Relaxed surfaces of LiCrO2 (R-3m)

Miller indices refer to the conventional cell with roughly a = 2.9 Å, c = 14.4 Å. A slab's termination, or an adsorbate's site, needn't be the most stable one. Unless it was free, the lattice is the bulk crystal's, which may come from another functional.

A (10-14) slab (20 Cr, 20 Li and 40 O atoms), relaxed in r2SCAN+rVV10 with the first 32 atoms held:
80
Lattice="5.8272 0 0 0 5.7374 0 0 0 32.8762" pbc="T T F"
O 1.454 1.413 13.296
O 1.454 4.281 13.296
Li 5.746 0.009 13.36
O 4.211 1.413 13.424
Cr 2.832 2.841 13.36
Li 5.746 2.878 13.36
O 4.211 4.281 13.424
Cr 2.832 5.709 13.36
O 2.89 0.022 15.348
O 2.89 2.89 15.348
Li 1.355 1.425 15.412
Cr 4.269 1.462 15.412
Li 1.355 4.294 15.412
Cr 4.269 4.331 15.412
O 5.647 0.022 15.476
O 5.647 2.89 15.476
O 4.327 1.413 17.4
O 4.327 4.281 17.4
Li 2.792 0.009 17.464
O 1.256 1.413 17.528
Cr 5.705 2.841 17.464
Li 2.792 2.878 17.464
O 1.256 4.281 17.528
Cr 5.705 5.709 17.464
O 5.763 0.022 19.452
Li 4.228 1.425 19.516
Cr 1.314 1.462 19.516
O 5.763 2.89 19.452
Cr 1.314 4.331 19.516
Li 4.228 4.294 19.516
O 2.693 0.022 19.58
O 2.693 2.89 19.58
O 2.994 0.019 7.141
O 2.994 2.888 7.141
Li 1.506 1.429 7.206
Li 1.506 4.298 7.206
O 5.693 0.024 7.269
Cr 4.289 1.458 7.274
O 5.693 2.892 7.269
Cr 4.289 4.327 7.274
Li 2.851 0.01 9.235
O 4.411 1.411 9.187
Cr 5.798 2.84 9.239
Li 2.852 2.879 9.235
O 4.412 4.279 9.187
Cr 5.798 5.709 9.239
O 1.342 1.412 9.32
O 1.342 4.281 9.32
O 0.018 0.021 11.239
O 0.018 2.89 11.24
Li 4.312 1.426 11.32
Cr 1.396 1.463 11.307
Cr 1.396 4.331 11.307
Li 4.312 4.295 11.32
O 2.776 0.022 11.372
O 2.776 2.89 11.372
O 1.371 1.413 21.505
O 1.371 4.281 21.504
Li 5.662 0.008 21.557
O 4.129 1.413 21.637
Cr 2.751 2.84 21.57
Li 5.662 2.877 21.557
O 4.129 4.282 21.637
Cr 2.751 5.709 21.57
O 2.805 0.022 23.557
Li 1.295 1.424 23.641
Cr 4.176 1.463 23.637
O 2.805 2.891 23.557
Li 1.295 4.293 23.641
Cr 4.176 4.331 23.637
O 5.563 0.024 23.689
O 5.562 2.892 23.689
O 4.281 1.411 25.608
Cr 5.685 2.845 25.602
O 4.281 4.279 25.607
Cr 5.685 5.713 25.602
Li 2.641 0.005 25.67
O 1.152 1.415 25.735
Li 2.641 2.873 25.67
O 1.152 4.284 25.735
